Relaxed point defects in Si19Te8 (R3c)

Each is one defect in a periodic cell, named by the atoms that it adds and removes. Nearby atoms may have rearranged, and its site needn't be the most stable one. Unless it was free, the lattice is the bulk crystal's, which may come from another functional.

Mn in place of one Te atom (MnSi38Te15, atomic moments summing to 3.3 μB), loosely relaxed in r2SCAN:
54
Lattice="-7.4274 4.2882 6.1393 -7.4274 -4.2882 -6.1393 0 -8.5764 6.1393" pbc="T T T"
Te -7.421 -4.325 -3.522
Si -6.597 -7.473 -2.255
Si -10.538 -3.434 -2.172
Si -5.158 -1.982 -2.147
Si -8.432 -6.635 -0.976
Si -8.75 -2.483 -0.881
Si -5.338 -4.025 -0.824
Si -12.833 -1.206 -0.48
Si -2.011 -1.161 -0.51
Si -7.358 -10.563 -0.445
Mn -7.684 -4.549 0.194
Te -6.043 -6.915 0.985
Si -3.849 -4.321 1.046
Te -10.578 -4.241 1.02
Si -9.32 -7.445 1.093
Si -9.163 -1.118 1.056
Te -5.499 -1.025 1.219
Si -8.212 -9.505 1.53
Si -2.637 -2.333 1.475
Si -11.507 -1.019 1.524
Si -7.521 -1.889 2.608
Si -9.22 -5.71 2.731
Si -5.243 -5.143 2.745
Si -7.37 -4.227 3.181
Si -7.388 -9.903 3.702
Si -12.434 -1.447 3.682
Si -2.549 -1.421 3.658
Si -3.609 -8.726 4.152
Te -11.282 -8.408 4.154
Si -13.157 -5.39 4.157
Te -1.903 -5.426 4.151
Te -9.106 1.015 4.166
Si -5.476 1.2 4.168
Te -7.352 -7.449 4.498
Si -4.353 -6.48 4.543
Te -10.276 -2.744 4.504
Si -10.804 -5.49 4.561
Te -4.667 -2.643 4.569
Si -6.91 -0.671 4.57
Te -7.414 -4.25 5.721
Si -7.411 4.251 6.141
Si -9.931 -5.817 6.722
Si -4.865 -5.672 6.706
Si -7.553 -1.4 6.717
Si -8.281 -7.499 6.902
Si -4.254 -3.411 7.018
Si -9.837 -1.959 6.955
Te -12.091 -6.994 7.627
Te -2.755 -6.989 7.637
Te -7.491 1.067 7.599
Si -6.351 -6.813 8.127
Si -9.832 -4.016 8.24
Si -6.012 -2.334 8.24
Te -7.404 -4.39 9.102

Mn in place of one Te atom (MnSi38Te15, charge +2, atomic moments summing to 4.5 μB), loosely relaxed in r2SCAN:
54
Lattice="-7.4274 4.2882 6.1393 -7.4274 -4.2882 -6.1393 0 -8.5764 6.1393" pbc="T T T"
Si -7.396 -4.435 -5.676
Mn -7.508 -5.22 -3.132
Si -10.609 -3.416 -2.228
Si -5.147 -1.797 -2.202
Si -6.392 -7.444 -1.672
Si -8.723 -7.175 -1.224
Si -4.949 -3.891 -1.066
Si -8.937 -2.186 -1.046
Te -7.443 -4.271 -0.436
Si -12.889 -1.256 -0.399
Si -1.982 -1.079 -0.449
Si -6.843 -10.718 -0.033
Te -5.722 -7.477 1.016
Si -3.851 -4.329 1.03
Si -9.347 -7.38 1.07
Te -11.115 -4.247 1.081
Si -9.154 -1.101 1.075
Te -5.481 -1.025 1.085
Si -3.039 -2.15 1.417
Si -8.079 -9.368 1.507
Si -11.439 -1.668 1.46
Si -5.384 -5.314 2.524
Si -9.372 -5.498 2.575
Si -7.461 -1.887 2.554
Si -7.422 -4.217 3.029
Si -7.389 -9.688 3.721
Si -12.214 -1.538 3.703
Si -2.736 -1.469 3.653
Te -9.201 1.103 4.122
Si -5.54 1.269 4.119
Si -3.527 -8.6 4.154
Si -13.101 -5.432 4.22
Te -1.881 -5.362 4.158
Te -11.216 -8.456 4.275
Te -7.383 -7.326 4.545
Si -4.389 -6.371 4.468
Si -10.769 -5.526 4.533
Si -7.051 -0.537 4.507
Te -10.137 -2.753 4.562
Te -4.782 -2.694 4.577
Te -7.419 -4.2 5.616
Si -10.014 -5.787 6.731
Si -4.794 -5.696 6.712
Si -7.493 -1.326 6.689
Si -8.334 -7.433 6.949
Si -4.259 -3.437 7.021
Si -9.743 -1.876 7.032
Te -2.661 -6.957 7.621
Te -7.452 1.105 7.642
Te -12.133 -7.028 7.667
Si -6.442 -6.556 8.158
Si -9.843 -3.966 8.202
Si -5.961 -2.262 8.224
Te -7.42 -4.289 9.139
